Relaxed surfaces of Na2ThCl6 (P42/mnm)

Miller indices refer to the conventional cell with roughly a = 6.5 Å, c = 12.5 Å. A slab's termination, or an adsorbate's site, needn't be the most stable one. Unless it was free, the lattice is the bulk crystal's, which may come from another functional.

A (110) slab (24 Cl, 8 Na and 4 Th atoms), relaxed in r2SCAN+rVV10:
36
Lattice="9.1116 0 0 0 12.366 0 0 0 25.5621" pbc="T T F"
Cl 0 0 7.943
Cl 4.556 4.106 8.681
Cl 4.556 8.26 8.681
Cl 1.833 6.183 10.255
Th 4.556 6.183 10.321
Cl 7.278 6.183 10.255
Th 0 0 10.515
Na 0 4.14 10.538
Na 0 8.225 10.538
Cl 1.813 2.02 10.583
Cl 7.299 2.02 10.583
Cl 1.813 10.346 10.583
Cl 7.299 10.346 10.583
Na 4.556 2.195 10.674
Na 4.556 10.171 10.674
Cl 4.556 0 12.293
Cl 4.556 4.341 12.316
Cl 4.556 8.025 12.316
Cl 0 4.341 13.246
Cl 0 8.025 13.246
Cl 0 0 13.27
Na 0 2.195 14.888
Na 0 10.171 14.888
Th 4.556 0 15.047
Cl 2.743 2.02 14.979
Cl 6.369 2.02 14.979
Na 4.556 4.14 15.024
Na 4.556 8.225 15.024
Cl 2.743 10.346 14.979
Cl 6.369 10.346 14.979
Th 0 6.183 15.241
Cl 2.722 6.183 15.307
Cl 6.389 6.183 15.307
Cl 0 4.106 16.881
Cl 0 8.26 16.881
Cl 4.556 0 17.619

A (110) slab with CO added as an adsorbate (1 C, 24 Cl, 8 Na, 1 O and 4 Th atoms), relaxed in r2SCAN+rVV10 with the first 21 atoms held:
38
Lattice="9.1116 0 0 0 12.366 0 0 0 25.5621" pbc="T T F"
Cl 0 0 6.693
Cl 4.556 4.106 7.431
Cl 4.556 8.26 7.431
Cl 1.833 6.183 9.005
Cl 7.278 6.183 9.005
Th 4.556 6.183 9.071
Th 0 0 9.265
Cl 1.813 2.02 9.333
Cl 7.299 2.02 9.333
Na 0 4.14 9.288
Na 0 8.225 9.288
Cl 1.813 10.346 9.333
Cl 7.299 10.346 9.333
Na 4.556 2.195 9.424
Na 4.556 10.171 9.424
Cl 4.556 0 11.043
Cl 4.556 4.341 11.066
Cl 4.556 8.025 11.066
Cl 0 0 12.02
Cl 0 4.341 11.996
Cl 0 8.025 11.996
Na 9.085 2.183 13.62
Cl 2.72 1.984 13.739
Na 9.093 10.214 13.688
Cl 2.74 10.284 13.651
Cl 6.35 1.961 13.83
Na 4.551 4.1 13.774
Na 4.557 8.184 13.77
Cl 6.347 10.315 13.76
Th 4.52 12.318 13.794
Th 0.001 6.182 13.987
Cl 6.39 6.149 14.057
Cl 2.722 6.155 14.068
Cl 0.001 4.09 15.617
Cl 9.11 8.241 15.653
C 0.311 11.77 15.875
Cl 4.391 12.263 16.371
O 0.544 12.175 16.896

A (001) slab (12 Cl, 4 Na and 2 Th atoms), relaxed in r2SCAN+rVV10:
18
Lattice="6.4428 0 0 0 6.4428 0 0 0 25.9016" pbc="T T F"
Cl 1.911 1.911 7.847
Cl 4.532 4.532 7.847
Na 0 0 7.999
Th 3.221 3.221 9.786
Cl 5.123 1.32 9.913
Cl 1.32 5.123 9.913
Cl 1.951 1.951 11.803
Cl 4.492 4.492 11.803
Na 0 0 11.986
Na 3.221 3.221 13.916
Cl 5.173 1.27 14.099
Cl 1.27 5.173 14.099
Cl 1.902 1.902 15.988
Cl 4.541 4.541 15.988
Th 0 0 16.115
Na 3.221 3.221 17.902
Cl 5.132 1.311 18.055
Cl 1.311 5.132 18.055

A (101) slab (24 Cl, 8 Na and 4 Th atoms), relaxed in r2SCAN+rVV10 with the first 12 atoms held:
36
Lattice="6.4428 0 0 0 13.9437 0 0 0 25.4421" pbc="T T F"
Cl 1.317 0.138 11.553
Cl 1.904 7.11 11.553
Na 3.221 4.684 11.774
Na 0 11.656 11.774
Cl 4.495 2.204 11.918
Cl 5.169 9.176 11.918
Cl 1.273 3.826 13.524
Cl 1.948 10.798 13.524
Na 0 1.347 13.668
Na 3.221 8.319 13.668
Cl 4.539 5.893 13.889
Cl 5.126 12.865 13.889
Cl 1.203 6.721 7.83
Cl 2.019 13.693 7.83
Cl 5.037 1.962 8.114
Cl 4.628 8.933 8.114
Na 6.345 4.298 8.184
Na 3.32 11.27 8.184
Cl 1.931 3.384 9.662
Cl 1.291 10.356 9.662
Th 3.223 1.018 9.846
Th 6.441 7.99 9.846
Cl 5.064 5.681 10.087
Cl 4.601 12.653 10.087
Cl 1.842 0.35 15.355
Cl 1.379 7.322 15.355
Th 0.002 5.013 15.596
Th 3.22 11.985 15.596
Cl 5.152 2.646 15.781
Cl 4.512 9.618 15.781
Na 3.123 1.733 17.258
Cl 1.815 4.069 17.328
Na 0.098 8.705 17.258
Cl 1.406 11.041 17.328
Cl 5.24 6.282 17.612
Cl 4.424 13.254 17.612

A (211) slab (48 Cl, 16 Na and 8 Th atoms), relaxed in r2SCAN+rVV10:
72
Lattice="13.9437 0 0 5.954 13.1188 0 0 0 29.0151" pbc="T T F"
Cl 17.761 11.154 7.845
Cl 5.681 6.091 8.314
Cl 6.295 2.392 9.013
Cl 9.413 4.526 9.264
Na 7.586 0.122 9.584
Cl 14.478 10.652 9.622
Na 3.337 6.449 9.689
Cl 10.194 0.766 10.05
Th 6.935 4.696 10.202
Th 16.977 11.29 10.299
Cl 14.711 6.322 10.526
Cl 4.061 8.805 10.742
Cl 2.853 1.139 11.137
Cl 5.514 12.14 11.08
Na 10.44 3.112 11.419
Cl 7.72 7.071 11.353
Na 6.646 9.622 11.388
Cl 4.514 4.751 11.451
Cl 9.259 10.533 11.762
Cl 12.43 12.699 11.988
Na 10.24 7.942 12.137
Cl 7.894 3.251 12.312
Na 14.321 1.287 12.395
Cl 11.517 5.448 12.358
Cl 12.853 8.752 12.821
Cl 16.189 11.186 12.934
Th 9.959 12.847 13.05
Th 13.984 6.319 13.087
Cl 11.759 1.622 13.346
Cl 14.99 3.818 13.322
Cl 16.427 7.146 13.829
Na 3.708 4.595 14.049
Cl 5.889 9.459 14
Na 13.656 11.179 14.037
Cl 4.741 2.004 14.295
Cl 7.557 12.878 14.294
Cl 6.226 5.675 14.72
Cl 9.364 7.92 14.721
Na 7.259 3.084 14.966
Na 17.208 9.619 14.978
Cl 11.032 11.339 15.015
Cl 8.484 0.534 15.186
Cl 9.92 3.861 15.693
Cl 13.152 6.058 15.669
Th 10.927 1.36 15.928
Th 6.962 7.951 15.965
Cl 14.676 9.613 16.081
Cl 18.011 12.046 16.194
Na 10.59 6.392 16.62
Cl 13.393 2.231 16.657
Cl 3.073 4.428 16.703
Na 6.681 12.856 16.878
Cl 4.491 8.099 17.027
Cl 7.661 10.265 17.253
Cl 6.453 2.929 17.564
Na 14.471 4.567 17.596
Na 10.274 11.176 17.627
Cl 3.247 0.609 17.662
Cl 8.114 6.54 17.878
Cl 11.406 8.658 17.935
Cl 12.859 11.993 18.273
Cl 10.2 1.357 18.489
Th 13.887 9.508 18.716
Th 4.032 2.983 18.813
Cl 14.716 6.914 18.965
Na 7.63 1.23 19.326
Na 17.325 7.558 19.431
Cl 16.387 10.146 19.393
Cl 1.554 3.153 19.751
Cl 4.671 5.288 20.002
Cl 5.286 1.588 20.701
Cl 13.103 9.644 21.17

A (110) slab (36 Cl, 12 Na and 6 Th atoms), relaxed in r2SCAN+rVV10:
54
Lattice="9.1116 0 0 0 12.366 0 0 0 30.1179" pbc="T T F"
Cl 0 0 7.864
Cl 4.556 4.142 8.698
Cl 4.556 8.224 8.698
Th 0 0 10.437
Cl 1.829 6.183 10.366
Th 4.556 6.183 10.381
Cl 7.282 6.183 10.366
Cl 1.825 2.014 10.502
Cl 7.287 2.014 10.502
Na 0 4.121 10.542
Na 0 8.245 10.542
Cl 1.825 10.352 10.502
Cl 7.287 10.352 10.502
Na 4.556 2.189 10.654
Na 4.556 10.177 10.654
Cl 4.556 0 12.343
Cl 4.556 4.296 12.334
Cl 4.556 8.07 12.334
Cl 0 0 13.169
Cl 0 4.175 13.263
Cl 0 8.191 13.263
Th 4.556 0 15.059
Na 0 2.014 15.059
Cl 2.763 1.999 15.059
Cl 6.349 1.999 15.059
Na 4.556 4.153 15.059
Th 0 6.183 15.059
Cl 2.681 6.183 15.059
Cl 6.43 6.183 15.059
Na 4.556 8.213 15.059
Na 0 10.352 15.059
Cl 2.763 10.367 15.059
Cl 6.349 10.367 15.059
Cl 0 0 16.949
Cl 0 4.175 16.855
Cl 0 8.191 16.855
Cl 4.556 0 17.775
Cl 4.556 4.296 17.784
Cl 4.556 8.07 17.784
Na 4.556 2.189 19.464
Na 4.556 10.177 19.464
Cl 1.825 2.014 19.615
Cl 7.287 2.014 19.615
Na 0 4.121 19.576
Na 0 8.245 19.576
Cl 1.825 10.352 19.615
Cl 7.287 10.352 19.615
Th 0 0 19.68
Th 4.556 6.183 19.737
Cl 1.829 6.183 19.752
Cl 7.282 6.183 19.752
Cl 4.556 4.142 21.42
Cl 4.556 8.224 21.42
Cl 0 0 22.254

A (313) slab (72 Cl, 24 Na and 12 Th atoms), relaxed in r2SCAN+rVV10 with the first 58 atoms held:
108
Lattice="13.9437 0 0 -2.977 20.1554 0 0 0 30.1559" pbc="T T F"
Cl 8.87 4.587 12.548
Cl -1.345 11.344 12.525
Cl 2.204 18.047 12.472
Cl 1.898 4.024 12.714
Cl 5.626 10.697 12.716
Cl 9.176 17.4 12.663
Na 4.324 2.698 12.875
Th 7.99 9.418 12.881
Na -2.288 16.138 12.886
Cl 10.353 8.139 13.045
Cl 0.138 14.812 13.047
Cl 6.803 1.436 13.098
Cl 3.381 7.492 13.237
Cl 7.11 14.249 13.214
Cl 13.775 0.789 13.289
Th 1.018 6.329 13.794
Na 4.684 13.049 13.799
Na 8.319 19.764 13.789
Cl 2.204 11.869 14.298
Cl 12.598 5.166 14.351
Cl 5.893 18.564 14.374
Cl 5.626 4.519 14.542
Cl 9.176 11.222 14.489
Cl -1.079 18.001 14.541
Th 7.99 3.24 14.707
Na 11.656 9.96 14.712
Na 1.347 16.675 14.702
Cl 10.353 1.96 14.872
Cl 0.138 8.634 14.874
Cl 3.826 15.413 14.925
Cl 7.11 8.071 15.04
Cl 3.381 1.314 15.063
Cl 10.798 14.766 15.116
Th 1.018 0.15 15.62
Na 4.684 6.87 15.625
Na 8.319 13.586 15.615
Cl 2.204 5.69 16.125
Cl 5.893 12.385 16.201
Cl 9.621 19.143 16.177
Cl 9.176 5.043 16.316
Cl -1.079 11.822 16.367
Cl 2.649 18.496 16.369
Na 11.656 3.781 16.539
Na 1.347 10.496 16.528
Th 5.013 17.216 16.534
Cl 0.138 2.455 16.7
Cl 7.376 15.937 16.698
Cl 3.826 9.234 16.751
Cl 7.11 1.892 16.866
Cl 10.798 8.588 16.942
Cl 0.404 15.29 16.89
Na 8.319 7.407 17.442
Th -1.959 14.127 17.447
Na 4.684 0.692 17.452
Cl 5.893 6.207 18.027
Cl 9.621 12.964 18.004
Cl -0.773 19.667 17.951
Cl 6.199 19.02 18.142
Cl -0.32 19.272 7.839
Na -2.579 18.082 8.646
Cl 8.979 16.946 8.915
Cl 1.907 16.447 8.959
Cl 6.659 13.984 9.399
Na 4.263 15.39 9.519
Cl -0.212 13.083 9.642
Cl 3.486 19.819 9.555
Th 1.098 18.76 10.082
Na 11.285 11.951 10.294
Cl 8.918 10.745 10.733
Cl 1.991 10.271 10.831
Cl -1.235 17.539 10.838
Cl 5.804 17.148 10.913
Th 8.008 15.585 11.036
Cl 3.264 0.91 11.111
Cl 6.785 7.68 11.246
Na 4.309 8.931 11.192
Cl 10.383 14.326 11.173
Cl 3.394 13.719 11.419
Cl -0.219 6.942 11.498
Th 1.025 12.507 11.941
Na 11.264 5.8 12.125
Na 4.524 19.23 12.059
Cl 2.646 12.332 18.181
Na 8.677 17.715 18.225
Na 1.393 4.311 18.283
Cl 12.836 5.589 18.303
Th 5.006 11.037 18.383
Cl 3.791 3.001 18.561
Cl 7.328 9.653 18.561
Cl 11.004 16.358 18.562
Cl 0.407 9.176 18.684
Cl 4.089 15.918 18.688
Na 1.731 14.665 19.116
Th 12.009 8.003 19.285
Cl -0.737 13.527 19.751
Cl 9.675 6.754 19.878
Cl 2.601 6.053 20.01
Na 8.684 11.471 19.994
Cl 6.264 12.777 19.973
Th 5.026 4.785 20.203
Cl 7.403 3.537 20.328
Cl 11.024 10.207 20.417
Cl 4.038 9.813 20.556
Na 1.782 8.411 20.886
Cl -0.733 7.413 21.593
Na 8.424 5.47 21.802
Cl 6.096 6.705 21.77
Cl 4.188 3.499 22.296

A (212) slab (48 Cl, 16 Na and 8 Th atoms), relaxed in r2SCAN+rVV10 with the first 38 atoms held:
72
Lattice="13.9437 0 0 -2.977 14.0957 0 0 0 29.4707" pbc="T T F"
Cl -1.345 6.496 12.135
Cl 0.138 10.003 12.204
Na 11.296 0.913 12.297
Cl 5.626 5.879 12.408
Cl 7.11 9.466 12.442
Th 7.99 4.632 12.737
Cl 5.893 13.895 13.033
Cl 10.353 3.385 13.067
Na 4.684 8.351 13.178
Cl 3.381 2.769 13.34
Cl -1.079 13.358 13.271
Na 1.347 12.064 13.603
Cl 2.204 7.246 13.826
Th 1.018 1.687 14.043
Cl 3.826 10.841 13.988
Cl 9.176 6.629 14.099
Cl 10.798 10.225 14.261
Na 11.656 5.407 14.484
Cl 12.598 0.606 14.747
Cl 0.138 4.113 14.815
Na 8.319 9.119 14.909
Cl 2.649 14.085 15.02
Cl 7.11 3.576 15.053
Th 5.013 12.838 15.349
Cl 5.893 8.005 15.645
Cl 7.376 11.591 15.678
Na 4.684 2.462 15.789
Cl -1.079 7.468 15.883
Cl 0.404 10.975 15.952
Na 1.347 6.174 16.215
Cl 2.204 1.356 16.437
Cl 3.826 4.952 16.599
Cl 9.176 0.739 16.711
Th -1.959 9.893 16.655
Cl 10.798 4.335 16.873
Na 8.679 13.612 17.095
Cl 9.621 8.812 17.358
Cl 11.105 12.319 17.427
Cl 8.802 11.63 7.864
Na 4.575 9.732 8.6
Cl 6.903 8.51 8.783
Cl -0.185 7.875 9.057
Cl 5.601 11.833 9.824
Na 11.219 6.925 9.86
Th 7.976 10.606 10.099
Cl 8.934 5.628 10.438
Cl 10.406 9.38 10.43
Cl 2.035 5.231 10.553
Cl 3.328 8.762 10.702
Na 4.326 3.916 11.134
Cl 6.775 2.685 11.364
Th 1.013 7.537 11.418
Cl 9.217 12.582 11.504
Cl -0.113 2.033 11.656
Na -2.328 11.305 11.947
Na 8.477 3.219 17.443
Cl 2.63 8.212 17.654
Cl 4.066 11.867 17.673
Th 4.995 6.966 17.977
Cl 7.209 5.444 18.299
Na 1.702 10.671 18.256
Cl 0.293 5.052 18.428
Cl 12.711 1.519 18.614
Cl -0.725 9.592 19.014
Th 11.903 3.939 19.337
Na 8.742 7.388 19.448
Cl 6.336 8.778 19.381
Cl 9.514 2.955 19.994
Cl 11.087 6.378 20.135
Cl 4.017 5.9 20.257
Na 1.615 4.852 20.693
Cl -0.629 3.736 21.63

A (112) slab (36 Cl, 12 Na and 6 Th atoms), relaxed in r2SCAN+rVV10:
54
Lattice="9.1116 0 0 0 15.3603 0 0 0 28.2295" pbc="T T F"
Cl 0 1.551 7.832
Cl 0 11.667 8.195
Na 0 6.865 8.269
Na 0 14.282 8.389
Cl 1.843 8.54 9.16
Cl 7.269 8.54 9.16
Cl 0 5.028 10.095
Cl 2.649 2.438 10.304
Cl 6.462 2.438 10.304
Th 0 2.318 10.435
Th 0 10.059 10.383
Cl 0 15.019 10.912
Cl 1.816 11.684 11.535
Cl 7.295 11.684 11.535
Cl 4.556 14.357 11.512
Na 4.556 3.885 11.633
Na 4.556 11.583 11.833
Cl 4.556 8.887 12.011
Cl 0 8.446 12.551
Cl 2.754 5.677 12.837
Cl 6.357 5.677 12.837
Na 0 5.682 12.891
Na 0 13.243 13.01
Cl 0 2.919 13.065
Cl 4.556 2.257 13.768
Th 4.556 7.253 14.115
Cl 1.855 14.933 14.115
Th 4.556 14.933 14.115
Cl 7.256 14.933 14.115
Cl 4.556 12.249 14.461
Na 0 1.262 15.22
Cl 0 11.587 15.165
Na 0 8.824 15.339
Cl 2.754 8.829 15.392
Cl 6.357 8.829 15.392
Cl 0 6.06 15.679
Cl 4.556 5.619 16.219
Na 4.556 2.923 16.397
Na 4.556 10.621 16.596
Cl 4.556 0.148 16.718
Cl 1.816 2.822 16.694
Cl 7.295 2.822 16.694
Cl 0 14.847 17.317
Th 0 4.447 17.847
Th 0 12.188 17.794
Cl 2.649 12.068 17.925
Cl 6.462 12.068 17.925
Cl 0 9.478 18.134
Cl 1.843 5.965 19.069
Cl 7.269 5.965 19.069
Na 0 0.224 19.841
Cl 0 2.839 20.034
Na 0 7.641 19.96
Cl 0 12.955 20.397

A (213) slab (60 Cl, 20 Na and 10 Th atoms), relaxed in r2SCAN+rVV10 with the first 50 atoms held:
90
Lattice="14.4066 0 0 -2.8813 15.0876 0 0 0 30.1602" pbc="T T F"
Cl 7.471 8.57 12.039
Cl 2.01 1.372 12.533
Cl 10.674 6.416 12.451
Cl 4.891 11.528 12.465
Na 11.525 1.564 12.725
Na 1.441 4.098 12.712
Th 5.763 6.603 12.719
Na 10.085 9.108 12.725
Na 0 11.642 12.712
Th 4.322 14.147 12.719
Cl 9.515 11.835 12.904
Cl 6.634 1.678 12.972
Cl 0.852 6.79 12.986
Cl 4.054 4.636 13.398
Cl 6.877 14.635 13.417
Cl -1.709 9.568 13.467
Cl 7.471 5.289 14.332
Cl 13.292 0.222 14.382
Cl 1.709 10.221 14.4
Cl 4.911 8.067 14.813
Cl -0.871 13.178 14.826
Cl 10.654 3.022 14.895
Th 1.441 0.71 15.08
Na 5.763 3.215 15.087
Na 10.085 5.749 15.073
Th 0 8.254 15.08
Na 4.322 10.759 15.087
Na 8.644 13.293 15.073
Cl 0.871 3.329 15.334
Cl 9.496 8.441 15.348
Cl 3.752 13.485 15.265
Cl 3.996 1.198 15.778
Cl 12.698 6.287 15.76
Cl 6.935 11.219 15.828
Cl 7.53 1.873 16.744
Cl 1.709 6.94 16.694
Cl 10.352 11.871 16.762
Cl -0.852 9.718 17.174
Cl 7.773 14.829 17.188
Cl 4.891 4.673 17.256
Th 10.085 2.361 17.442
Na 0 4.866 17.448
Na 4.322 7.4 17.435
Th 8.644 9.905 17.442
Na -1.441 12.41 17.448
Na 2.881 14.943 17.435
Cl 0.871 0.049 17.627
Cl 9.515 4.98 17.695
Cl 3.733 10.092 17.709
Cl 6.935 7.938 18.122
Cl 10.588 13.326 7.829
Cl 12.5 3.446 8.288
Na 11.551 8.161 8.266
Na 13.072 0.868 8.351
Cl 9.892 6.131 8.659
Cl 7.549 11.875 9.551
Cl -1.045 6.844 9.659
Cl 10.572 9.819 10.013
Cl 4.893 14.872 10.193
Th 10.041 12.474 10.347
Th 11.599 4.953 10.365
Na 7.276 2.496 10.535
Na 5.829 10.013 10.502
Cl 6.584 5.098 10.645
Cl 9.447 15.085 10.714
Cl -1.799 12.779 10.919
Cl 9.886 2.953 10.953
Cl 4.128 7.917 11.053
Cl 13.288 3.585 11.946
Cl 1.837 13.559 11.985
Cl 12.57 2.948 18.176
Cl 1.118 12.922 18.214
Cl 10.278 8.591 19.107
Cl 1.799 3.729 19.241
Cl 4.521 13.555 19.207
Cl 4.959 1.423 19.447
Cl 7.822 11.41 19.515
Na 7.13 14.012 19.626
Na 8.578 6.495 19.659
Th 4.366 4.034 19.813
Th 2.808 11.555 19.795
Cl 9.514 1.636 19.967
Cl 3.834 6.689 20.148
Cl 1.045 9.664 20.502
Cl 6.858 4.633 20.609
Cl 4.515 10.376 21.501
Na 4.216 0.552 21.809
Na 2.856 8.346 21.894
Cl 1.907 13.062 21.873
Cl 3.819 3.182 22.331
